Relaxed crystal structures

Pt3PbP (P4/nmm), relaxed in r2SCAN+rVV10:
{"group": "P4/nmm", "origin": 2, "cell": {"a": 5.667, "c": 5.575}, "sites": [["Pt", "2c", 0.25, 0.25, 0.3683], ["Pt", "4d", 0, 0, 0], ["Pb", "2b", 0.75, 0.25, 0.5], ["P", "2c", 0.25, 0.25, 0.7751]]}

SiPN3 (Cc), relaxed in LDA:
{"group": "Cc", "cell": {"a": 9.113, "b": 5.233, "c": 4.646, "beta": 89.35}, "sites": [["Si", "4a", 0.176, 0.1624, 0.29], ["P", "4a", 0.8454, 0.1607, 0.2785], ["N", "4a", 0.2269, 0.1332, 0.6462], ["N", "4a", 0.795, 0.1158, 0.6224], ["N", "4a", 0.0055, 0.2329, 0.218]]}

MnNi3P (P4/nmm), relaxed in r2SCAN+rVV10:
{"group": "P4/nmm", "origin": 2, "cell": {"a": 3.543, "c": 9.061}, "sites": [["Ni", "2c", 0.25, 0.25, 0.0003], ["Ni", "4f", 0.75, 0.25, 0.1898], ["P", "2c", 0.25, 0.25, 0.3377], ["Mn", "2c", 0.25, 0.25, 0.5945]]}

TiFe3P (P4/nmm), relaxed in r2SCAN+rVV10:
{"group": "P4/nmm", "origin": 2, "cell": {"a": 3.465, "c": 10.43}, "sites": [["Fe", "2c", 0.25, 0.25, -0.0034], ["Fe", "4f", 0.75, 0.25, 0.1916], ["P", "2c", 0.25, 0.25, 0.3516], ["Ti", "2c", 0.25, 0.25, 0.5916]]}

GeC3P (C2/m), relaxed in r2SCAN+rVV10:
{"group": "C2/m", "cell": {"a": 7.436, "b": 4.239, "c": 10.048, "beta": 82.45}, "sites": [["C", "4g", 0, 0.333, 0], ["C", "8j", 0.1667, 0.1669, 0], ["Ge", "4i", 0.7028, 0, 0.6602], ["P", "4i", 0.1097, 0, 0.5571]]}

VNi3P (P4/nmm), relaxed in r2SCAN+rVV10:
{"group": "P4/nmm", "origin": 2, "cell": {"a": 3.43, "c": 9.379}, "sites": [["Ni", "2c", 0.25, 0.25, -0.0014], ["Ni", "4f", 0.75, 0.25, 0.1907], ["P", "2c", 0.25, 0.25, 0.3449], ["V", "2c", 0.25, 0.25, 0.5926]]}

TiNi3P (P4/nmm), relaxed in r2SCAN+rVV10:
{"group": "P4/nmm", "origin": 2, "cell": {"a": 3.476, "c": 9.56}, "sites": [["Ni", "2c", 0.25, 0.25, 0], ["Ni", "4f", 0.75, 0.25, 0.1844], ["P", "2c", 0.25, 0.25, 0.3365], ["Ti", "2c", 0.25, 0.25, 0.5964]]}
